Relaxed structures from a DFT study of gaseous AlMe(acac); name: (acetylacetonato)(methyl)aluminium

They can include metastable forms and fragments. An ion may have rearranged or come apart. Learned potentials proposed many of the starting structures.

The neutral form of AlMe(acac) (1 Al, 6 C, 10 H and 2 O atoms, doublet), relaxed in ωB97X-D3(BJ):
19
pbc="F F F"
Al -1.833 -0.61 0.701
C -1.54 -1.526 2.416
H -2.076 -1.028 3.241
H -1.89 -2.572 2.384
H -0.465 -1.538 2.67
C 1.028 -1.575 -2.169
C 0.294 -0.743 -1.154
O -0.659 -1.336 -0.541
C 0.666 0.592 -0.922
C 0.036 1.402 0.037
C 0.503 2.812 0.272
O -0.944 1.019 0.764
H 1.84 -1.022 -2.658
H 1.435 -2.467 -1.669
H 0.31 -1.925 -2.926
H 1.493 1.01 -1.494
H -0.339 3.499 0.094
H 1.348 3.088 -0.372
H 0.792 2.919 1.329

The cation of AlMe(acac) (1 Al, 6 C, 10 H and 2 O atoms, charge +1, singlet), relaxed in ωB97X-D3(BJ):
19
pbc="F F F"
Al -1.079 -0.723 1.062
C -2.27 -1.549 2.292
H -2.996 -0.822 2.688
H -2.82 -2.375 1.816
H -1.711 -1.966 3.146
C 1.214 -1.555 -2.174
C 0.604 -0.748 -1.082
O -0.222 -1.399 -0.302
C 0.894 0.61 -0.902
C 0.34 1.401 0.111
C 0.675 2.843 0.27
O -0.508 0.926 0.988
H 1.899 -0.966 -2.795
H 1.752 -2.408 -1.728
H 0.41 -1.976 -2.798
H 1.593 1.08 -1.594
H -0.254 3.433 0.212
H 1.386 3.191 -0.488
H 1.092 3.002 1.277

The anion of AlMe(acac) (1 Al, 6 C, 10 H and 2 O atoms, charge -1, triplet), relaxed in ωB97X-D3(BJ):
19
pbc="F F F"
Al -1.463 -0.698 0.941
C -1.244 -1.63 2.687
H -1.796 -1.117 3.495
H -1.608 -2.672 2.643
H -0.172 -1.653 2.965
C 0.876 -1.544 -2.312
C 0.298 -0.753 -1.172
O -0.454 -1.477 -0.319
C 0.524 0.621 -1.012
C 0.031 1.423 0.026
C 0.331 2.892 0.13
O -0.751 0.945 1.014
H 1.491 -0.914 -2.974
H 1.505 -2.373 -1.935
H 0.073 -2.007 -2.916
H 1.148 1.112 -1.766
H -0.602 3.487 0.108
H 0.982 3.234 -0.691
H 0.831 3.124 1.09
